Relaxed point defects in ZnSiN2 (I-42d)

Each is one defect in a periodic cell, named by the atoms that it adds and removes. Nearby atoms may have rearranged, and its site needn't be the most stable one. Unless it was free, the lattice is the bulk crystal's, which may come from another functional.

One interstitial Ag atom (AgN48Si24Zn24, charge +1), loosely relaxed in r2SCAN:
97
Lattice="-6.6608 -6.6608 -4.1496 6.6608 -6.6608 -4.1496 4.4405 -4.4405 8.2992" pbc="T T T"
Zn 0.012 -11.11 -6.26
N 1.112 -14.182 -5.199
N -3.348 -9.786 -5.185
N 1.08 -9.727 -5.228
Si 0.016 -13.304 -4.169
Zn 2.207 -11.166 -4.22
Zn -2.208 -11.107 -4.159
Si -0.081 -8.859 -4.216
Si 4.518 -8.909 -4.209
N 3.769 -10.157 -3.264
N 0.671 -7.609 -3.283
N 3.577 -14.441 -3.118
N 0.863 -12.2 -3.119
N -0.863 -9.978 -3.126
N -3.584 -7.785 -3.142
N 5.3 -7.784 -3.122
N -5.296 -5.57 -3.13
N 3.573 -5.567 -3.125
N -0.915 -5.495 -3.129
Ag 2.215 -8.886 -2.908
Zn 2.214 -13.338 -2.095
Si 4.483 -11.164 -2.087
Si -0.029 -11.11 -2.092
Zn -2.239 -8.881 -2.103
Zn 6.66 -8.878 -2.088
Si -4.436 -6.681 -2.099
Si 4.464 -6.651 -2.089
Si -0.051 -6.608 -2.104
Zn -2.241 -4.421 -2.081
Zn 2.21 -4.44 -2.112
N -1.149 -11.969 -1.07
N -1.126 -7.513 -1.067
N -3.324 -5.828 -1.064
N 1.1 -5.787 -1.063
N 5.577 -5.782 -1.061
N -1.055 -3.091 -1.096
N 3.32 -16.422 -1.042
N 3.332 -11.991 -1.049
N 5.562 -10.269 -1.047
N 1.009 -10.361 -0.914
N 3.427 -7.4 -0.906
Zn 2.218 -8.884 -0.632
Zn 4.444 -13.354 0.002
Si 2.187 -11.252 0.02
Si 6.669 -11.117 -0.001
Zn -0.187 -8.88 0.014
Zn 4.618 -8.891 0.021
Zn 8.869 -8.871 0.002
Si -2.225 -6.673 -0.007
Si 2.231 -6.521 0.022
Zn -0.013 -4.437 -0.005
Si 2.21 -2.236 -0.017
N 3.073 -14.459 1.022
N 1.314 -12.298 1.042
N 5.794 -12.218 1.023
N 3.035 -10.011 0.99
N 7.516 -9.996 1.028
N 1.388 -7.769 0.989
N 5.835 -7.74 1.044
N -1.315 -5.618 1.04
N 1.341 -3.322 1.037
N -1.399 -10.021 1.053
N 3.079 -5.483 1.071
Si 6.66 -13.33 2.045
Zn 8.889 -11.11 2.049
Si 2.182 -13.384 2.06
Zn -0.008 -11.119 2.057
Zn 4.441 -11.12 2.061
Si -2.244 -8.894 2.079
Si 2.211 -8.889 2.093
Si 6.672 -8.877 2.063
Zn 0.005 -6.681 2.09
Zn 4.426 -6.657 2.051
Si 2.205 -4.4 2.096
N 3.264 -12.463 3.042
N 7.8 -12.487 3.069
N 1.094 -9.748 3.083
N 5.522 -9.722 3.062
N -1.114 -8.041 3.098
N 3.322 -8.016 3.077
N 7.778 -8.036 3.1
N 1.114 -5.308 3.109
N 3.317 -3.553 3.122
Zn 2.21 -11.103 4.131
Zn 6.67 -11.044 4.069
Si -0.009 -8.898 4.137
Si 4.423 -8.873 4.125
Si 8.877 -8.9 4.138
Zn 2.218 -6.667 4.145
Zn 6.631 -6.679 4.091
Si 4.417 -4.451 4.131
N 5.311 -7.777 5.139
N 0.849 -7.782 5.161
N 3.58 -5.566 5.162
Si 4.469 -6.666 6.179
N 5.558 -5.81 7.237
Zn 4.449 -4.456 8.28

One interstitial Ag atom (AgN48Si24Zn24, charge +3), loosely relaxed in r2SCAN:
97
Lattice="-6.6608 -6.6608 -4.1496 6.6608 -6.6608 -4.1496 4.4405 -4.4405 8.2992" pbc="T T T"
N 1.348 -12.226 -7.281
Zn -0.016 -11.089 -6.266
N -3.281 -9.776 -5.251
N 1.085 -9.778 -5.192
N 1.176 -14.09 -5.113
Zn 2.211 -11.105 -4.174
Si -4.32 -8.915 -4.213
Si -0.019 -8.901 -4.165
Si 4.303 -8.861 -4.225
Si -0.007 -13.185 -4.128
N 5.123 -7.623 -3.271
N 3.601 -14.411 -3.105
N 0.865 -12.163 -3.09
N -0.879 -9.996 -3.113
N 3.553 -9.972 -3.13
N -3.572 -7.801 -3.118
N 0.846 -7.785 -3.142
N -0.868 -5.557 -3.114
N 3.54 -5.528 -3.141
Zn 2.204 -13.324 -2.088
Si -0.015 -11.076 -2.058
Si 4.385 -11.119 -2.122
Zn -2.207 -8.895 -2.075
Zn 2.175 -8.887 -2.092
Si -4.414 -6.653 -2.119
Si -0.008 -6.69 -2.1
Si 4.38 -6.604 -2.071
Zn -2.224 -4.456 -2.095
Zn 2.199 -4.44 -2.091
N 3.288 -16.389 -1.099
N 3.299 -11.961 -1.063
N 3.306 -7.519 -1.063
N -3.329 -5.803 -1.056
N 1.116 -5.833 -1.075
N 5.539 -5.786 -1.066
N -1.113 -11.983 -1.047
N 5.465 -10.343 -0.977
N 1.09 -10.229 -1.027
N -1.113 -7.531 -1.045
N -1.13 -3.062 -1.009
Zn 6.651 -8.889 -0.673
Zn 4.432 -17.643 -0.079
Zn 4.403 -13.349 -0.062
Zn -0.014 -4.572 -0.067
Si 6.631 -11.262 0.014
Si 2.19 -11.112 -0.012
Zn -4.265 -8.906 0.031
Zn -0.012 -8.885 0.005
Zn 4.243 -8.877 0.028
Si -2.216 -6.663 -0.021
Si 2.201 -6.682 -0.005
Zn 4.44 -4.439 0.003
N 1.523 -3.494 0.9
N 3.079 -14.441 0.985
N 5.74 -12.288 1.027
N 1.343 -12.229 1.025
N -1.366 -10.014 1.04
N 7.459 -10.004 0.963
N 1.35 -7.785 1.033
N 5.82 -7.783 0.966
N 3.1 -5.596 1.028
N -1.372 -5.549 1.022
N 3.043 -10.024 1.053
Ag -0.009 -2.224 1.163
Si 2.246 -13.331 2.028
Zn 8.87 -11.114 2.042
Si 6.608 -13.374 2.054
Zn 0.009 -11.103 2.062
Zn 4.42 -11.123 2.066
Si -2.212 -8.881 2.061
Si 2.195 -8.897 2.08
Si 6.64 -8.891 2.087
Zn -0.019 -6.696 2.051
Zn 4.438 -6.678 2.087
Si 2.261 -4.52 2.098
N 7.693 -12.444 3.035
N 3.326 -12.477 3.092
N 1.1 -9.762 3.114
N 5.524 -9.745 3.085
N -1.111 -8.04 3.103
N 3.326 -8.035 3.095
N 7.75 -8.022 3.076
N 1.103 -5.345 3.1
N 3.339 -3.617 3.114
Zn 2.236 -11.114 4.127
Zn 6.618 -11.102 4.131
Si -0.004 -8.896 4.137
Si 4.425 -8.891 4.142
Si 8.858 -8.874 4.117
Zn 6.654 -6.669 4.143
Zn 2.222 -6.704 4.154
Si 4.451 -4.474 4.155
N 0.854 -7.796 5.184
N 5.288 -7.783 5.182
N 3.57 -5.569 5.189
Si 4.432 -6.677 6.207
N 5.548 -5.846 7.295

One interstitial Ag atom (AgN48Si24Zn24, charge -1), loosely relaxed in r2SCAN:
97
Lattice="-6.6608 -6.6608 -4.1496 6.6608 -6.6608 -4.1496 4.4405 -4.4405 8.2992" pbc="T T T"
N 1.334 -12.212 -7.261
Zn -0.009 -11.087 -6.239
N 1.121 -14.175 -5.217
N -3.357 -9.797 -5.211
N 1.072 -9.708 -5.224
Si 0.046 -13.271 -4.183
Zn 2.226 -11.095 -4.213
Si 4.46 -8.879 -4.188
Si -0.086 -8.845 -4.217
N 3.726 -10.126 -3.284
N 0.633 -7.574 -3.31
N -3.589 -7.777 -3.157
N -0.96 -5.476 -3.162
N 3.588 -5.508 -3.203
N 3.566 -14.444 -3.138
N 0.886 -12.165 -3.146
N -0.876 -9.981 -3.14
N 5.278 -7.751 -3.122
Ag 2.071 -8.921 -2.594
Zn 6.702 -8.85 -2.175
Zn 2.234 -13.301 -2.108
Si -0.022 -11.1 -2.097
Zn -2.234 -8.875 -2.108
Si -4.433 -6.666 -2.113
Si -0.103 -6.585 -2.125
Si 4.409 -6.595 -2.111
Zn 2.188 -4.477 -2.124
Zn -2.25 -4.402 -2.069
Si 4.452 -11.088 -2.047
N 5.833 -10.425 -1.205
N 3.348 -16.406 -1.069
N -1.166 -11.986 -1.11
N -1.145 -7.514 -1.078
N 3.167 -7.153 -1.149
N -3.334 -5.817 -1.075
N 5.571 -5.787 -1.064
N 0.954 -5.706 -1.054
N -1.088 -3.043 -1.087
N 3.318 -11.975 -1.017
N 1.016 -10.328 -0.954
Zn 3.027 -9 -0.502
Zn 5.107 -8.99 -0.127
Zn -0.026 -8.861 -0.05
Si 2.246 -15.526 -0.05
Zn 4.436 -13.314 -0.01
Si 2.13 -11.216 0.035
Si 6.77 -11.194 -0.023
Zn -4.441 -8.877 -0.022
Si -2.235 -6.665 -0.014
Si 2.119 -6.513 -0.038
Zn 4.43 -4.46 -0.016
Zn -0.092 -4.405 0.032
Si 2.222 -2.246 -0.03
N 3.088 -14.443 1.009
N 1.25 -12.341 1.007
N 5.808 -12.202 1.019
N -1.367 -9.991 1.008
N 7.548 -10.015 1.02
N 1.359 -7.76 0.985
N 3.055 -5.512 1.027
N 1.37 -3.339 1.02
N 5.93 -7.714 1.057
N -1.377 -5.607 1.05
N 2.832 -10.174 1.227
Si 2.164 -13.382 2.034
Zn 4.413 -11.088 2.032
Si -2.218 -8.88 2.044
Zn 4.399 -6.702 1.973
Si 6.646 -13.305 2.067
Zn -0.006 -11.102 2.05
Zn 8.913 -11.115 2.063
Si 2.138 -8.894 2.101
Si 6.713 -8.884 2.071
Zn -0.006 -6.66 2.068
Si 2.229 -4.437 2.079
N 3.244 -12.483 3.032
N 7.776 -12.453 3.082
N 1.019 -9.714 3.137
N 5.542 -9.712 3.055
N -1.136 -8.011 3.103
N 3.309 -8.03 3.052
N 7.809 -8.012 3.071
N 1.224 -5.398 3.131
N 3.328 -3.561 3.1
Zn 2.192 -11.09 4.076
Zn 6.651 -11.077 4.116
Si 4.41 -8.874 4.097
Zn 6.602 -6.697 4.062
Si 4.441 -4.442 4.112
Si -0.053 -8.861 4.165
Zn 2.272 -6.718 4.166
N 5.284 -7.78 5.132
N 0.829 -7.762 5.188
N 3.604 -5.548 5.165
Si 4.465 -6.659 6.185
N 5.559 -5.81 7.243
Zn 4.442 -4.445 8.276

One interstitial Ag atom (AgN48Si24Zn24, atomic moments summing to 0.6 μB), loosely relaxed in r2SCAN:
97
Lattice="-6.6608 -6.6608 -4.1496 6.6608 -6.6608 -4.1496 4.4405 -4.4405 8.2992" pbc="T T T"
Zn 0.02 -11.105 -6.262
N 1.111 -14.183 -5.205
N -3.35 -9.788 -5.186
N 1.082 -9.725 -5.23
Si 0.016 -13.304 -4.177
Zn 2.202 -11.156 -4.219
Si -0.073 -8.865 -4.212
Si 4.513 -8.907 -4.211
N 3.772 -10.169 -3.295
N 0.668 -7.601 -3.303
N 3.576 -14.441 -3.121
N 0.861 -12.206 -3.124
N -0.861 -9.987 -3.125
N -3.584 -7.785 -3.145
N 5.296 -7.776 -3.125
N -5.295 -5.571 -3.134
N 3.577 -5.56 -3.135
N -0.914 -5.492 -3.124
Ag 2.221 -8.879 -2.843
Zn 2.214 -13.332 -2.095
Si 4.473 -11.156 -2.091
Si -0.033 -11.125 -2.086
Zn -2.234 -8.881 -2.103
Zn 6.654 -8.878 -2.089
Si -4.436 -6.682 -2.1
Si -0.047 -6.614 -2.106
Si 4.465 -6.636 -2.087
Zn -2.241 -4.42 -2.073
Zn 2.211 -4.446 -2.11
N -1.167 -11.981 -1.076
N 5.565 -10.274 -1.054
N -1.128 -7.509 -1.07
N -3.329 -5.831 -1.065
N 1.091 -5.782 -1.061
N 5.592 -5.772 -1.069
N -1.053 -3.08 -1.099
N 3.321 -16.42 -1.049
N 3.335 -11.994 -1.049
N 0.988 -10.398 -0.902
N 3.441 -7.354 -0.898
Zn 2.238 -8.896 -0.588
Zn 4.446 -13.349 -0.002
Si 2.186 -11.256 0.018
Si 6.666 -11.115 -0.004
Zn -0.169 -8.885 -0.006
Zn 4.603 -8.891 0.002
Zn 8.867 -8.869 -0.002
Si -2.225 -6.67 -0.01
Si 2.23 -6.516 0.017
Zn 4.451 -4.452 -0.012
Zn -0.021 -4.436 -0.006
Si 2.21 -2.236 -0.02
N 3.076 -14.461 1.017
N 1.317 -12.307 1.046
N 5.797 -12.215 1.025
N -1.397 -10.018 1.046
N 3.031 -10.033 1.025
N 7.514 -9.995 1.027
N 1.395 -7.762 1.009
N 5.833 -7.744 1.035
N -1.319 -5.62 1.043
N 1.339 -3.319 1.034
N 3.071 -5.476 1.075
Si 6.66 -13.329 2.048
Zn 8.886 -11.108 2.048
Zn 4.416 -6.664 2.043
Si 2.185 -13.393 2.062
Zn -0.004 -11.116 2.052
Zn 4.44 -11.125 2.079
Si -2.242 -8.894 2.074
Si 2.211 -8.893 2.107
Si 6.67 -8.875 2.06
Zn 0.006 -6.682 2.093
Si 2.2 -4.395 2.099
N 3.262 -12.481 3.048
N 7.8 -12.486 3.065
N 1.09 -9.75 3.091
N 5.529 -9.718 3.066
N -1.118 -8.044 3.1
N 3.325 -8.02 3.086
N 7.779 -8.035 3.093
N 1.115 -5.302 3.114
N 3.315 -3.549 3.122
Zn 2.218 -11.105 4.126
Zn 6.675 -11.051 4.07
Si -0.01 -8.896 4.136
Si 4.427 -8.876 4.127
Si 8.878 -8.896 4.129
Zn 2.218 -6.666 4.14
Zn 6.632 -6.676 4.085
Si 4.416 -4.449 4.125
N 5.314 -7.776 5.14
N 0.847 -7.781 5.162
N 3.58 -5.562 5.162
Si 4.472 -6.661 6.177
N 5.562 -5.808 7.233
Zn 4.448 -4.455 8.274

One interstitial Ag atom (AgN48Si24Zn24, charge +2, atomic moments summing to 0.8 μB), loosely relaxed in r2SCAN:
97
Lattice="-6.6608 -6.6608 -4.1496 6.6608 -6.6608 -4.1496 4.4405 -4.4405 8.2992" pbc="T T T"
N 1.349 -12.229 -7.278
Zn -0.016 -11.096 -6.264
N -3.282 -9.766 -5.248
N 1.085 -9.783 -5.19
N 1.181 -14.081 -5.093
Zn 2.217 -11.107 -4.168
Si -4.339 -8.914 -4.21
Si -0.017 -8.901 -4.165
Si 4.323 -8.862 -4.22
Si -0.004 -13.185 -4.131
N 5.114 -7.621 -3.273
N 3.602 -14.41 -3.107
N 0.857 -12.157 -3.087
N -0.882 -9.992 -3.113
N 3.56 -9.978 -3.128
N -3.577 -7.793 -3.119
N 0.848 -7.786 -3.141
N -0.864 -5.564 -3.12
N 3.528 -5.513 -3.136
Zn 2.201 -13.323 -2.094
Si -0.019 -11.073 -2.056
Si 4.393 -11.119 -2.109
Zn -2.214 -8.888 -2.079
Zn 2.182 -8.886 -2.096
Si -4.417 -6.653 -2.104
Si -0.005 -6.688 -2.098
Si 4.378 -6.608 -2.089
Zn -2.219 -4.453 -2.1
Zn 2.197 -4.434 -2.086
N 3.29 -16.388 -1.094
N 3.292 -11.968 -1.066
N 3.306 -7.518 -1.065
N -3.321 -5.794 -1.058
N 1.113 -5.832 -1.067
N 5.534 -5.788 -1.067
N -1.113 -11.981 -1.044
N 5.458 -10.353 -0.954
N 1.089 -10.225 -1.028
N -1.114 -7.528 -1.045
N -1.137 -3.063 -1.037
Zn 6.651 -8.89 -0.659
Zn 4.402 -13.348 -0.062
Zn -0.012 -4.541 -0.065
Si 6.627 -11.26 0.014
Si 2.188 -11.116 -0.015
Zn -4.269 -8.902 0.025
Zn -0.015 -8.881 0.004
Zn 4.244 -8.881 0.02
Si -2.215 -6.656 -0.021
Si 2.205 -6.681 -0.005
Zn 4.431 -4.44 0.001
N 1.535 -3.493 0.9
N 3.08 -14.443 0.987
N 5.742 -12.293 1.031
N 1.347 -12.231 1.02
N -1.37 -10.009 1.035
N 7.463 -10.009 0.973
N 1.351 -7.786 1.033
N 5.819 -7.778 0.973
N 3.111 -5.61 1.033
N -1.368 -5.547 1.024
N 3.039 -10.025 1.051
Ag -0.007 -2.223 1.199
Si 2.244 -13.331 2.029
Zn 8.871 -11.119 2.048
Si 6.611 -13.38 2.055
Zn 0.005 -11.109 2.058
Zn 4.421 -11.124 2.062
Si -2.214 -8.882 2.061
Si 2.193 -8.899 2.08
Si 6.64 -8.891 2.087
Zn -0.018 -6.691 2.052
Zn 4.437 -6.683 2.088
Si 2.262 -4.517 2.08
N 7.695 -12.455 3.037
N 3.329 -12.477 3.09
N 1.098 -9.765 3.112
N 5.526 -9.749 3.083
N -1.111 -8.041 3.101
N 3.323 -8.041 3.096
N 7.75 -8.021 3.074
N 1.106 -5.342 3.099
N 3.338 -3.616 3.108
Zn 2.233 -11.116 4.129
Zn 6.631 -11.103 4.131
Zn -2.225 -11.008 4.069
Si -0.005 -8.899 4.137
Si 4.425 -8.897 4.139
Si 8.854 -8.875 4.119
Zn 6.652 -6.671 4.144
Zn 2.22 -6.703 4.152
Si 4.448 -4.469 4.152
N 0.85 -7.798 5.179
N 5.285 -7.785 5.173
N 3.57 -5.566 5.181
Si 4.433 -6.676 6.203
N 5.56 -5.839 7.263
